Relaxed surfaces of CsSc18Te21 (P-62m)

Miller indices refer to the conventional cell with roughly a = 7.2 Å, c = 26.2 Å. A slab's termination, or an adsorbate's site, needn't be the most stable one. Unless it was free, the lattice is the bulk crystal's, which may come from another functional.

A (0001) slab (2 Cs, 36 Sc and 42 Te atoms), relaxed in r2SCAN+rVV10:
80
Lattice="7.1839 0 0 0 12.4429 0 0 0 42.6685" pbc="T T F"
Cs 0.002 0 8.458
Te 2.442 0 11.136
Te 5.975 2.102 11.144
Te 2.388 4.144 11.103
Te 5.975 6.221 11.106
Te 2.388 8.299 11.103
Te 5.975 10.341 11.144
Sc 1.186 6.221 12.623
Sc 4.817 0 12.7
Sc 1.213 2.093 12.667
Sc 4.764 4.184 12.655
Sc 4.764 8.259 12.655
Sc 1.213 10.35 12.667
Te 0.018 0 14.504
Te 3.598 2.079 14.506
Te 7.178 4.153 14.499
Te 3.574 6.221 14.509
Te 7.178 8.29 14.499
Te 3.598 10.364 14.506
Sc 4.797 0 16.194
Sc 1.199 2.083 16.196
Sc 4.789 4.154 16.2
Sc 1.186 6.221 16.201
Sc 4.789 8.289 16.2
Sc 1.199 10.36 16.196
Te 2.396 0 17.919
Te 5.988 2.076 17.923
Te 2.394 4.151 17.925
Te 5.984 6.221 17.929
Te 2.394 8.292 17.925
Te 5.988 10.367 17.923
Sc 4.789 0 19.622
Sc 1.198 2.074 19.623
Sc 4.788 4.147 19.626
Sc 1.196 6.221 19.628
Sc 4.788 8.296 19.626
Sc 1.198 10.369 19.623
Te 0 0 21.332
Te 3.592 2.074 21.334
Te 0 4.148 21.335
Te 3.592 6.221 21.336
Te 0 8.295 21.335
Te 3.592 10.369 21.334
Sc 4.788 0 23.041
Sc 1.196 2.075 23.042
Sc 4.79 4.148 23.046
Sc 1.197 6.221 23.047
Sc 4.79 8.295 23.046
Sc 1.196 10.368 23.042
Te 2.393 0 24.739
Te 5.986 2.071 24.743
Te 2.396 4.146 24.746
Te 5.988 6.221 24.749
Te 2.396 8.297 24.746
Te 5.986 10.372 24.743
Sc 4.778 0 26.467
Sc 1.197 2.067 26.469
Sc 4.791 4.138 26.473
Sc 1.205 6.221 26.475
Sc 4.791 8.304 26.473
Sc 1.197 10.375 26.469
Te 7.166 0 28.16
Te 3.586 2.068 28.169
Te 0.006 4.142 28.163
Te 3.61 6.221 28.165
Te 0.006 8.301 28.163
Te 3.586 10.374 28.169
Sc 4.778 0 30.045
Sc 1.172 2.037 30.014
Sc 4.805 4.128 30.001
Sc 1.226 6.221 29.968
Sc 4.805 8.315 30.001
Sc 1.172 10.406 30.014
Te 2.383 4.12 31.524
Te 6.034 6.221 31.533
Te 2.383 8.323 31.524
Te 2.383 0 31.562
Te 5.98 2.078 31.565
Te 5.98 10.365 31.565
Cs 3.594 6.221 34.21

A (11-21) slab (3 Cs, 54 Sc and 63 Te atoms), relaxed in r2SCAN+rVV10 with the first 49 atoms held:
120
Lattice="12.4429 0 0 6.2214 26.5327 0 0 0 28.2009" pbc="T T F"
Te 2.073 2.567 11.949
Te 6.221 2.567 11.948
Te 10.37 2.567 11.949
Sc 4.159 16.804 12.679
Sc 8.284 16.804 12.679
Sc 12.443 16.801 12.698
Te 6.221 25.56 12.674
Te 10.369 25.56 12.674
Te 14.517 25.56 12.674
Te 6.221 9.304 12.893
Te 10.349 9.309 12.858
Te 14.537 9.309 12.858
Sc 8.296 20.307 13.165
Sc 12.443 20.307 13.163
Sc 16.589 20.307 13.165
Te 4.148 5.797 13.599
Te 8.295 5.797 13.599
Te 12.443 5.793 13.598
Sc 8.296 23.709 13.63
Sc 12.443 23.709 13.629
Sc 16.59 23.709 13.63
Te 6.221 15.115 13.687
Te 10.349 15.12 13.652
Te 14.537 15.12 13.652
Sc 2.074 0.554 14.091
Sc 6.221 0.554 14.09
Sc 10.369 0.554 14.091
Cs 12.443 12.051 14.453
Sc 2.075 3.956 14.556
Sc 6.221 3.957 14.554
Sc 10.368 3.956 14.556
Te 6.221 21.858 14.584
Te 10.37 21.858 14.585
Te 14.516 21.858 14.585
Sc 2.063 7.461 15.028
Sc 6.221 7.459 15.047
Sc 10.38 7.461 15.028
Te 8.295 18.305 15.308
Te 12.443 18.308 15.308
Te 16.59 18.305 15.308
Te 4.148 2.081 15.508
Te 8.294 2.081 15.508
Te 12.443 2.081 15.507
Sc 10.38 16.317 16.238
Sc 14.506 16.317 16.238
Te 8.295 25.074 16.233
Te 12.443 25.074 16.233
Te 16.59 25.074 16.233
Sc 6.221 16.315 16.257
Te 8.299 19.41 8.139
Te 12.443 19.416 8.134
Te 16.586 19.41 8.139
Te 8.295 26.087 9.03
Te 12.443 26.09 9.031
Te 16.591 26.087 9.03
Sc 6.221 17.572 9.282
Sc 10.39 17.563 9.29
Sc 14.496 17.563 9.29
Sc 6.221 20.74 9.702
Sc 10.369 20.739 9.711
Sc 14.516 20.739 9.711
Te 2.073 6.284 9.982
Te 6.221 6.286 9.973
Te 10.37 6.284 9.982
Te 4.14 15.731 9.954
Te 8.303 15.731 9.954
Te 12.443 15.733 9.991
Sc 6.221 24.307 10.122
Sc 10.369 24.309 10.123
Sc 14.516 24.309 10.123
Sc 4.145 0.957 10.58
Sc 8.297 0.957 10.58
Sc 12.443 0.959 10.578
Cs 6.221 12.66 10.985
Te 8.295 22.388 10.996
Te 12.443 22.388 10.995
Te 16.591 22.388 10.996
Sc 4.148 4.519 11.066
Sc 8.295 4.519 11.066
Sc 12.443 4.52 11.062
Sc 4.154 7.736 11.596
Sc 8.289 7.736 11.596
Sc 12.443 7.757 11.599
Te 6.221 18.807 11.832
Te 10.367 18.803 11.837
Te 14.519 18.803 11.837
Te 4.123 8.871 16.393
Te 8.32 8.871 16.393
Te 12.443 8.785 16.499
Sc 6.221 19.96 16.668
Sc 10.363 19.963 16.669
Sc 14.522 19.963 16.669
Sc 6.221 23.127 17.122
Sc 10.37 23.13 17.124
Sc 14.515 23.13 17.124
Te 2.077 5.239 17.176
Te 10.366 5.239 17.176
Te 6.221 5.264 17.263
Te 12.443 15.012 17.502
Sc 4.148 0.165 17.62
Sc 8.295 0.165 17.62
Sc 12.443 0.171 17.615
Te 4.144 15.256 17.73
Te 8.299 15.256 17.73
Sc 4.121 3.314 18.057
Sc 8.322 3.314 18.057
Sc 12.443 3.32 18.058
Cs 6.221 11.821 18.225
Te 8.295 21.368 18.214
Te 12.443 21.365 18.21
Te 16.591 21.368 18.214
Sc 4.18 7.099 18.605
Sc 8.263 7.099 18.605
Sc 12.443 6.947 18.682
Te 6.221 1.549 19.148
Te 2.071 1.535 19.16
Te 10.372 1.535 19.16
Te 6.221 8.161 20.105
Te 2.122 7.135 20.431
Te 10.32 7.135 20.431

A (11-20) slab (3 Cs, 54 Sc and 63 Te atoms), relaxed in r2SCAN+rVV10 with the first 50 atoms held:
120
Lattice="12.4429 0 0 0 26.2885 0 0 0 27.1558" pbc="T T F"
Te 2.074 0 11.782
Te 6.221 0 11.782
Te 10.369 0 11.782
Te 2.074 6.832 11.782
Te 6.221 6.828 11.782
Te 10.369 6.832 11.782
Cs 6.221 13.144 11.782
Te 2.074 19.456 11.782
Te 6.221 19.46 11.782
Te 10.369 19.456 11.782
Sc 0 1.704 12.979
Sc 4.147 1.704 12.98
Sc 8.296 1.704 12.98
Sc 0 5.138 12.978
Sc 4.146 5.138 12.98
Sc 8.296 5.138 12.98
Sc 0 8.675 12.992
Sc 4.159 8.675 12.973
Sc 8.284 8.675 12.973
Sc 0 17.613 12.992
Sc 4.159 17.613 12.973
Sc 8.284 17.613 12.973
Sc 0 21.15 12.978
Sc 4.146 21.15 12.98
Sc 8.296 21.15 12.98
Sc 0 24.584 12.979
Sc 4.147 24.584 12.98
Sc 8.296 24.584 12.98
Te 2.073 3.409 14.177
Te 6.221 3.409 14.176
Te 10.37 3.409 14.177
Te 2.094 10.212 14.165
Te 6.221 10.212 14.2
Te 10.349 10.212 14.165
Te 2.094 16.077 14.165
Te 6.221 16.077 14.2
Te 10.349 16.077 14.165
Te 2.073 22.879 14.177
Te 6.221 22.879 14.176
Te 10.37 22.879 14.177
Te 0 0 15.374
Te 4.148 0 15.374
Te 8.295 0 15.374
Te 0 6.828 15.374
Te 4.148 6.832 15.374
Te 8.295 6.832 15.374
Cs 0 13.144 15.374
Te 0 19.46 15.374
Te 4.148 19.456 15.374
Te 8.295 19.456 15.374
Te 0 0 8.087
Te 4.148 0 8.086
Te 8.295 0 8.086
Te 0 6.709 8.072
Te 4.144 6.712 8.076
Te 8.299 6.712 8.076
Te 0 19.579 8.072
Te 4.144 19.576 8.076
Te 8.299 19.576 8.076
Sc 2.074 1.602 9.423
Sc 6.221 1.602 9.423
Sc 10.369 1.602 9.423
Sc 2.073 5.175 9.446
Sc 6.221 5.176 9.441
Sc 10.37 5.175 9.446
Sc 6.221 8.402 9.445
Sc 6.221 17.887 9.445
Sc 2.073 21.113 9.446
Sc 6.221 21.112 9.441
Sc 10.37 21.113 9.446
Sc 2.074 24.686 9.423
Sc 6.221 24.686 9.423
Sc 10.369 24.686 9.423
Sc 2.056 8.411 9.451
Sc 10.387 8.411 9.451
Sc 2.056 17.877 9.451
Sc 10.387 17.877 9.451
Te 0 10.1 10.44
Te 4.142 10.105 10.408
Te 8.301 10.105 10.408
Te 0 16.189 10.44
Te 4.142 16.183 10.408
Te 8.301 16.183 10.408
Te 0 3.383 10.545
Te 4.148 3.384 10.545
Te 8.295 3.384 10.545
Te 0 22.905 10.545
Te 4.148 22.905 10.545
Te 8.295 22.905 10.545
Sc 2.073 1.805 16.521
Sc 6.221 1.805 16.52
Sc 10.369 1.805 16.521
Sc 2.078 5.011 16.489
Sc 6.221 5.012 16.491
Sc 10.365 5.011 16.489
Sc 2.078 21.278 16.489
Sc 6.221 21.277 16.491
Sc 10.365 21.278 16.489
Sc 2.073 24.484 16.521
Sc 6.221 24.484 16.52
Sc 10.369 24.484 16.521
Sc 6.221 8.721 16.598
Sc 2.071 8.779 16.582
Sc 10.372 8.779 16.582
Sc 2.071 17.51 16.582
Sc 10.372 17.51 16.582
Sc 6.221 17.568 16.598
Te 0 3.411 17.833
Te 4.148 3.408 17.835
Te 8.295 3.408 17.835
Cs 6.221 13.144 17.838
Te 0 22.877 17.833
Te 4.148 22.88 17.835
Te 8.295 22.88 17.835
Te 0 9.875 18.009
Te 0 16.414 18.009
Te 4.156 9.675 18.148
Te 8.287 9.675 18.148
Te 4.156 16.614 18.148
Te 8.287 16.614 18.148

A (21-30) slab (5 Cs, 90 Sc and 105 Te atoms), relaxed in r2SCAN+rVV10 with the first 67 atoms held:
200
Lattice="19.0068 0 0 0 26.2885 0 0 0 28.9442" pbc="T T F"
Te 6.788 0 12.893
Sc 0.453 1.704 12.893
Te 13.123 3.409 12.893
Sc 0.454 5.138 12.894
Te 6.788 6.832 12.893
Sc 0.443 8.675 12.885
Te 13.146 10.212 12.885
Te 13.146 16.077 12.885
Sc 0.443 17.613 12.885
Te 6.788 19.456 12.893
Sc 0.454 21.15 12.894
Te 13.123 22.879 12.893
Sc 0.453 24.584 12.893
Te 10.861 0 13.677
Sc 4.526 1.704 13.676
Te 17.197 3.409 13.676
Sc 4.526 5.138 13.675
Te 10.861 6.828 13.677
Sc 4.523 8.675 13.689
Te 17.192 10.212 13.7
Cs 10.861 13.144 13.677
Te 17.192 16.077 13.7
Sc 4.523 17.613 13.689
Te 10.861 19.46 13.677
Sc 4.526 21.15 13.675
Te 17.197 22.879 13.676
Sc 4.526 24.584 13.676
Te 2.245 10.212 14.445
Te 2.245 16.077 14.445
Te 14.934 0 14.461
Sc 8.598 1.704 14.461
Te 2.263 3.409 14.461
Sc 8.597 5.138 14.461
Te 14.934 6.832 14.461
Sc 8.61 8.675 14.456
Sc 8.61 17.613 14.456
Te 14.934 19.456 14.461
Sc 8.597 21.15 14.461
Te 2.263 22.879 14.461
Sc 8.598 24.584 14.461
Te 0 0 15.244
Sc 12.672 1.704 15.245
Te 6.335 3.409 15.245
Sc 12.672 5.138 15.245
Te 0 6.832 15.244
Sc 12.662 8.675 15.236
Te 6.358 10.212 15.237
Te 6.358 16.077 15.237
Sc 12.662 17.613 15.236
Te 0 19.456 15.244
Sc 12.672 21.15 15.245
Te 6.335 22.879 15.245
Sc 12.672 24.584 15.245
Te 4.073 0 16.028
Sc 16.744 1.704 16.028
Te 10.409 3.409 16.027
Sc 16.744 5.138 16.027
Te 4.073 6.828 16.028
Sc 16.742 8.675 16.041
Cs 4.073 13.144 16.028
Sc 16.742 17.613 16.041
Te 4.073 19.46 16.028
Sc 16.744 21.15 16.027
Te 10.409 22.879 16.027
Sc 16.744 24.584 16.028
Te 10.404 10.212 16.051
Te 10.404 16.077 16.051
Te 1.327 0 8.133
Te 1.323 6.773 8.132
Te 1.323 19.515 8.132
Te 5.474 0 8.871
Te 5.467 6.749 8.868
Te 5.467 19.54 8.868
Sc 18.288 1.708 9.316
Sc 18.289 5.095 9.324
Sc 18.351 8.579 9.322
Sc 18.351 17.71 9.322
Sc 18.289 21.194 9.324
Sc 18.288 24.581 9.316
Te 15.938 9.857 9.402
Te 15.938 16.431 9.402
Te 15.971 3.404 9.596
Te 15.971 22.885 9.596
Te 9.528 0 9.673
Te 9.536 6.75 9.675
Te 9.536 19.538 9.675
Sc 3.194 1.574 9.831
Sc 3.194 24.715 9.831
Sc 3.186 5.233 9.853
Sc 3.231 8.421 9.907
Sc 3.231 17.867 9.907
Sc 3.186 21.056 9.853
Te 13.537 0 10.417
Te 13.535 6.773 10.46
Te 1.127 10.279 10.527
Te 1.127 16.009 10.527
Te 13.535 19.516 10.46
Sc 7.243 1.606 10.582
Sc 7.241 5.192 10.591
Sc 7.233 8.429 10.614
Sc 7.233 17.859 10.614
Sc 7.241 21.097 10.591
Sc 7.243 24.682 10.582
Te 1.082 3.397 10.65
Te 1.082 22.891 10.65
Cs 17.362 13.144 11.125
Te 5.053 10.133 11.227
Te 5.053 16.155 11.227
Te 5.014 3.395 11.294
Te 5.014 22.893 11.294
Sc 11.316 1.613 11.381
Sc 11.305 5.194 11.392
Te 17.644 6.827 11.444
Sc 11.336 8.463 11.433
Sc 11.336 17.825 11.433
Te 17.644 19.462 11.444
Sc 11.305 21.094 11.392
Sc 11.316 24.676 11.381
Te 17.636 0 11.454
Sc 15.363 8.715 11.928
Sc 15.363 17.574 11.928
Sc 15.346 1.728 11.972
Sc 15.36 5.105 12.01
Te 9.085 10.132 11.964
Te 9.085 16.157 11.964
Sc 15.36 21.183 12.01
Sc 15.346 24.561 11.972
Te 9.062 3.391 12.074
Te 9.062 22.897 12.074
Te 2.716 0 12.173
Te 2.713 6.826 12.197
Te 2.713 19.463 12.197
Te 14.488 3.4 16.734
Te 14.488 22.889 16.734
Te 14.463 10.28 16.784
Te 14.463 16.008 16.784
Te 8.125 0 16.871
Sc 1.839 5.136 16.911
Te 8.136 6.794 16.869
Sc 1.873 8.719 16.93
Sc 1.873 17.569 16.93
Te 8.136 19.494 16.869
Sc 1.839 21.153 16.911
Sc 1.851 1.684 16.952
Sc 1.851 24.605 16.952
Te 18.57 3.398 17.439
Te 18.57 22.891 17.439
Sc 5.885 5 17.528
Te 18.56 10.339 17.534
Te 18.56 15.95 17.534
Sc 5.885 21.289 17.528
Te 12.178 0 17.641
Sc 5.875 1.813 17.55
Sc 5.885 8.784 17.602
Sc 5.885 17.505 17.602
Sc 5.875 24.476 17.55
Te 12.199 6.801 17.672
Te 12.199 19.487 17.672
Te 16.121 0 18.284
Sc 9.95 1.814 18.344
Sc 9.964 4.986 18.336
Te 16.117 6.815 18.29
Te 16.117 19.473 18.29
Sc 9.964 21.303 18.336
Sc 9.95 24.474 18.344
Sc 9.97 8.731 18.414
Sc 9.97 17.558 18.414
Te 3.646 3.412 18.489
Te 3.646 22.877 18.489
Te 3.637 10.054 18.553
Te 3.637 16.235 18.553
Sc 14.007 1.834 19.088
Sc 14.021 4.952 19.08
Cs 16.053 13.144 19.115
Sc 14.021 21.337 19.08
Sc 14.007 24.454 19.088
Sc 14.011 8.82 19.152
Sc 14.011 17.468 19.152
Te 7.666 3.398 19.255
Te 1.212 6.765 19.329
Te 1.212 19.523 19.329
Te 7.666 22.89 19.255
Te 1.228 0 19.35
Cs 9.558 13.144 19.372
Sc 17.916 1.718 19.588
Sc 17.91 5.082 19.592
Sc 17.97 8.569 19.557
Te 7.635 9.613 19.577
Te 7.635 16.675 19.577
Sc 17.97 17.719 19.557
Sc 17.91 21.207 19.592
Sc 17.916 24.57 19.588
Te 11.733 3.387 20.055
Te 11.733 22.901 20.055
Te 11.721 9.852 20.253
Te 11.721 16.437 20.253
Te 15.873 3.389 20.787
Te 15.873 22.899 20.787
Te 15.934 9.571 21.082
Te 15.934 16.718 21.082

A (11-22) slab (3 Cs, 54 Sc and 63 Te atoms), relaxed in r2SCAN+rVV10 with the first 62 atoms held:
120
Lattice="12.4429 0 0 0 27.2524 0 0 0 30.1352" pbc="T T F"
Sc 2.075 2.747 12.501
Sc 6.221 2.748 12.499
Sc 10.368 2.747 12.501
Te 2.094 13.933 13.063
Te 6.221 13.924 13.097
Te 10.349 13.933 13.063
Te 0 0.764 13.199
Te 4.148 0.763 13.2
Te 8.294 0.763 13.2
Sc 0 19.14 13.255
Sc 4.146 19.139 13.257
Sc 8.296 19.139 13.257
Sc 2.063 6.161 13.427
Sc 6.221 6.156 13.445
Sc 10.38 6.161 13.427
Cs 0 10.786 13.456
Te 2.074 24.412 13.456
Te 6.221 24.412 13.456
Te 10.369 24.412 13.456
Sc 0 22.452 14.161
Sc 4.147 22.452 14.162
Sc 8.296 22.452 14.162
Te 2.073 20.492 14.868
Te 6.221 20.492 14.866
Te 10.37 20.492 14.868
Te 0 7.319 15.015
Te 4.127 7.329 14.981
Te 8.316 7.329 14.981
Te 0 16.878 15.121
Te 4.148 16.874 15.12
Te 8.295 16.874 15.12
Sc 0 25.74 15.06
Sc 4.147 25.74 15.06
Sc 8.296 25.74 15.06
Te 6.221 3.746 15.256
Te 2.074 3.75 15.257
Te 10.369 3.75 15.257
Sc 2.063 14.783 15.783
Sc 6.221 14.778 15.801
Sc 10.38 14.783 15.783
Sc 0 1.801 15.964
Sc 4.146 1.8 15.966
Sc 8.296 1.8 15.966
Te 4.127 12.986 16.528
Te 8.316 12.986 16.528
Te 0 12.977 16.562
Sc 2.075 18.192 16.722
Sc 6.221 18.193 16.72
Sc 10.368 18.192 16.722
Te 2.073 27.069 16.665
Te 6.221 27.069 16.664
Te 10.37 27.069 16.665
Sc 0 5.209 16.91
Sc 4.159 5.214 16.892
Sc 8.284 5.214 16.892
Cs 6.221 9.839 16.921
Te 0 23.465 16.921
Te 4.148 23.465 16.921
Te 8.295 23.465 16.921
Sc 2.074 21.505 17.627
Sc 6.221 21.505 17.626
Sc 10.369 21.505 17.627
Te 0 18.926 8.161
Te 4.146 18.931 8.157
Te 8.297 18.931 8.157
Sc 2.075 16.924 9.038
Sc 6.221 16.929 9.035
Sc 10.368 16.924 9.038
Te 4.151 15.034 9.447
Te 8.292 15.034 9.447
Te 0 15.028 9.454
Sc 2.074 20.03 9.893
Sc 6.221 20.038 9.886
Sc 10.369 20.03 9.893
Te 0 25.404 9.911
Te 4.148 25.402 9.91
Te 8.295 25.402 9.91
Sc 2.074 23.496 10.763
Sc 6.221 23.496 10.763
Sc 10.369 23.496 10.763
Te 0 21.486 11.385
Te 4.147 21.486 11.387
Te 8.296 21.486 11.387
Sc 2.075 26.607 11.617
Sc 6.221 26.607 11.616
Sc 10.368 26.607 11.617
Te 0 4.744 11.736
Te 4.147 4.738 11.745
Te 8.296 4.738 11.745
Te 2.076 17.816 11.736
Te 6.221 17.828 11.732
Te 10.366 17.816 11.736
Sc 0 15.679 12.265
Sc 4.174 15.671 12.26
Sc 8.269 15.671 12.26
Te 2.099 6.423 18.444
Te 10.344 6.423 18.444
Te 0 19.529 18.383
Te 4.148 19.53 18.385
Te 8.295 19.53 18.385
Te 6.221 6.367 18.495
Sc 2.073 24.881 18.516
Sc 6.221 24.884 18.514
Sc 10.37 24.881 18.516
Te 0 2.735 18.786
Te 4.15 2.728 18.751
Te 8.293 2.728 18.751
Sc 2.086 0.703 19.349
Sc 6.221 0.704 19.348
Sc 10.357 0.703 19.349
Te 0 26.065 20.212
Te 4.149 26.057 20.217
Te 8.294 26.057 20.217
Sc 2.078 4.328 20.372
Sc 6.221 4.281 20.424
Sc 10.364 4.328 20.372
Cs 0 8.489 20.819
Te 0 4.944 22.085
Te 4.124 4.49 22.185
Te 8.319 4.49 22.185

A (11-20) slab (3 Cs, 54 Sc and 63 Te atoms), relaxed in r2SCAN+rVV10 with the first 40 atoms held:
120
Lattice="12.4429 0 0 0 26.2885 0 0 0 25.982" pbc="T T F"
Te 2.074 0 11.782
Te 6.221 0 11.782
Te 10.369 0 11.782
Te 2.074 6.832 11.782
Te 6.221 6.828 11.782
Te 10.369 6.832 11.782
Cs 6.221 13.144 11.782
Te 2.074 19.456 11.782
Te 6.221 19.46 11.782
Te 10.369 19.456 11.782
Sc 0 1.704 12.979
Sc 4.147 1.704 12.98
Sc 8.296 1.704 12.98
Sc 0 5.138 12.978
Sc 4.146 5.138 12.98
Sc 8.296 5.138 12.98
Sc 0 8.675 12.992
Sc 4.159 8.675 12.973
Sc 8.284 8.675 12.973
Sc 0 17.613 12.992
Sc 4.159 17.613 12.973
Sc 8.284 17.613 12.973
Sc 0 21.15 12.978
Sc 4.146 21.15 12.98
Sc 8.296 21.15 12.98
Sc 0 24.584 12.979
Sc 4.147 24.584 12.98
Sc 8.296 24.584 12.98
Te 2.073 3.409 14.177
Te 6.221 3.409 14.176
Te 10.37 3.409 14.177
Te 2.094 10.212 14.165
Te 6.221 10.212 14.2
Te 10.349 10.212 14.165
Te 2.094 16.077 14.165
Te 6.221 16.077 14.2
Te 10.349 16.077 14.165
Te 2.073 22.879 14.177
Te 6.221 22.879 14.176
Te 10.37 22.879 14.177
Te 0 6.686 8.046
Te 4.156 6.685 8.047
Te 8.287 6.685 8.047
Te 0 19.602 8.046
Te 4.156 19.603 8.047
Te 8.287 19.603 8.047
Te 0 0 8.084
Te 4.147 0 8.085
Te 8.296 0 8.085
Cs 0 13.144 8.638
Sc 2.074 1.601 9.426
Sc 6.221 1.601 9.424
Sc 10.369 1.601 9.426
Sc 2.076 5.163 9.441
Sc 6.221 5.164 9.443
Sc 10.367 5.163 9.441
Sc 2.097 8.342 9.422
Sc 10.346 8.342 9.422
Sc 6.221 8.38 9.431
Sc 2.097 17.947 9.422
Sc 6.221 17.909 9.431
Sc 10.346 17.947 9.422
Sc 2.076 21.126 9.441
Sc 6.221 21.125 9.443
Sc 10.367 21.126 9.441
Sc 2.074 24.688 9.426
Sc 6.221 24.688 9.424
Sc 10.369 24.688 9.426
Te 0 10.033 10.406
Te 4.137 10.106 10.37
Te 8.306 10.106 10.37
Te 4.137 16.182 10.37
Te 8.306 16.182 10.37
Te 0 16.255 10.406
Te 0 3.382 10.549
Te 4.148 3.38 10.549
Te 8.294 3.38 10.549
Te 0 22.906 10.549
Te 4.148 22.909 10.549
Te 8.294 22.909 10.549
Te 0 0 15.434
Te 4.148 0 15.437
Te 8.295 0 15.437
Te 4.153 6.768 15.398
Te 8.29 6.768 15.398
Te 4.153 19.52 15.398
Te 8.29 19.52 15.398
Te 0 6.78 15.451
Te 0 19.509 15.451
Cs 0 13.144 16.158
Sc 2.073 1.817 16.542
Sc 6.221 1.822 16.539
Sc 10.37 1.817 16.542
Sc 2.094 4.98 16.535
Sc 6.221 4.987 16.535
Sc 10.348 4.98 16.535
Sc 2.094 21.308 16.535
Sc 6.221 21.302 16.535
Sc 10.348 21.308 16.535
Sc 2.073 24.471 16.542
Sc 6.221 24.466 16.539
Sc 10.37 24.471 16.542
Sc 2.063 8.727 16.589
Sc 6.221 8.692 16.628
Sc 10.379 8.727 16.589
Sc 2.063 17.562 16.589
Sc 6.221 17.596 16.628
Sc 10.379 17.562 16.589
Te 0 3.393 17.871
Te 4.15 3.385 17.881
Te 8.293 3.385 17.881
Te 0 22.895 17.871
Te 4.15 22.904 17.881
Te 8.293 22.904 17.881
Te 0 9.766 18.078
Te 0 16.522 18.078
Te 4.127 9.172 18.339
Te 8.316 9.172 18.339
Te 4.127 17.116 18.339
Te 8.316 17.116 18.339

A (11-22) slab (3 Cs, 54 Sc and 63 Te atoms), relaxed in r2SCAN+rVV10 with the first 62 atoms held:
120
Lattice="12.4429 0 0 0 27.2524 0 0 0 30.1352" pbc="T T F"
Sc 2.075 2.747 12.501
Sc 6.221 2.748 12.499
Sc 10.368 2.747 12.501
Te 2.094 13.933 13.063
Te 6.221 13.924 13.097
Te 10.349 13.933 13.063
Te 0 0.764 13.199
Te 4.148 0.763 13.2
Te 8.294 0.763 13.2
Sc 0 19.14 13.255
Sc 4.146 19.139 13.257
Sc 8.296 19.139 13.257
Sc 2.063 6.161 13.427
Sc 6.221 6.156 13.445
Sc 10.38 6.161 13.427
Cs 0 10.786 13.456
Te 2.074 24.412 13.456
Te 6.221 24.412 13.456
Te 10.369 24.412 13.456
Sc 0 22.452 14.161
Sc 4.147 22.452 14.162
Sc 8.296 22.452 14.162
Te 2.073 20.492 14.868
Te 6.221 20.492 14.866
Te 10.37 20.492 14.868
Te 0 7.319 15.015
Te 4.127 7.329 14.981
Te 8.316 7.329 14.981
Te 0 16.878 15.121
Te 4.148 16.874 15.12
Te 8.295 16.874 15.12
Sc 0 25.74 15.06
Sc 4.147 25.74 15.06
Sc 8.296 25.74 15.06
Te 6.221 3.746 15.256
Te 2.074 3.75 15.257
Te 10.369 3.75 15.257
Sc 2.063 14.783 15.783
Sc 6.221 14.778 15.801
Sc 10.38 14.783 15.783
Sc 0 1.801 15.964
Sc 4.146 1.8 15.966
Sc 8.296 1.8 15.966
Te 4.127 12.986 16.528
Te 8.316 12.986 16.528
Te 0 12.977 16.562
Sc 2.075 18.192 16.722
Sc 6.221 18.193 16.72
Sc 10.368 18.192 16.722
Te 2.073 27.069 16.665
Te 6.221 27.069 16.664
Te 10.37 27.069 16.665
Sc 0 5.209 16.91
Sc 4.159 5.214 16.892
Sc 8.284 5.214 16.892
Cs 6.221 9.839 16.921
Te 0 23.465 16.921
Te 4.148 23.465 16.921
Te 8.295 23.465 16.921
Sc 2.074 21.505 17.627
Sc 6.221 21.505 17.626
Sc 10.369 21.505 17.627
Te 4.144 18.937 8.137
Te 8.299 18.937 8.137
Te 0 18.951 8.128
Sc 2.044 16.968 9.029
Sc 6.221 16.972 9.028
Sc 10.399 16.968 9.029
Te 0 15.034 9.442
Te 4.128 15.054 9.42
Te 8.315 15.054 9.42
Sc 2.074 20.037 9.88
Sc 6.221 20.037 9.875
Sc 10.369 20.037 9.88
Te 0 25.403 9.911
Te 4.147 25.401 9.912
Te 8.296 25.401 9.912
Cs 6.221 12.07 9.988
Sc 2.073 23.494 10.768
Sc 6.221 23.494 10.768
Sc 10.37 23.494 10.768
Te 0 21.483 11.383
Te 4.148 21.485 11.381
Te 8.294 21.485 11.381
Sc 2.075 26.607 11.623
Sc 6.221 26.609 11.621
Sc 10.368 26.607 11.623
Te 4.149 4.749 11.742
Te 8.294 4.749 11.742
Te 0 4.752 11.729
Te 2.074 17.827 11.729
Te 6.221 17.83 11.728
Te 10.369 17.827 11.729
Sc 0 15.696 12.261
Sc 4.153 15.721 12.277
Sc 8.29 15.721 12.277
Te 0 19.53 18.379
Te 4.148 19.529 18.38
Te 8.295 19.529 18.38
Sc 2.06 24.907 18.53
Sc 6.221 24.89 18.491
Sc 10.383 24.907 18.53
Te 4.193 2.747 18.551
Te 8.25 2.747 18.551
Te 2.089 6.206 18.578
Te 10.354 6.206 18.578
Te 6.221 6.132 18.696
Te 0 2.596 18.757
Sc 2.293 0.752 19.552
Sc 10.15 0.752 19.552
Sc 6.221 0.807 19.783
Te 4.176 25.895 20.225
Te 8.267 25.895 20.225
Te 0 26.131 20.199
Sc 6.221 3.742 20.445
Sc 2.03 3.97 20.384
Sc 10.413 3.97 20.384
Te 4.032 2.361 21.882
Te 8.411 2.361 21.882
Te 0 4.434 22.173
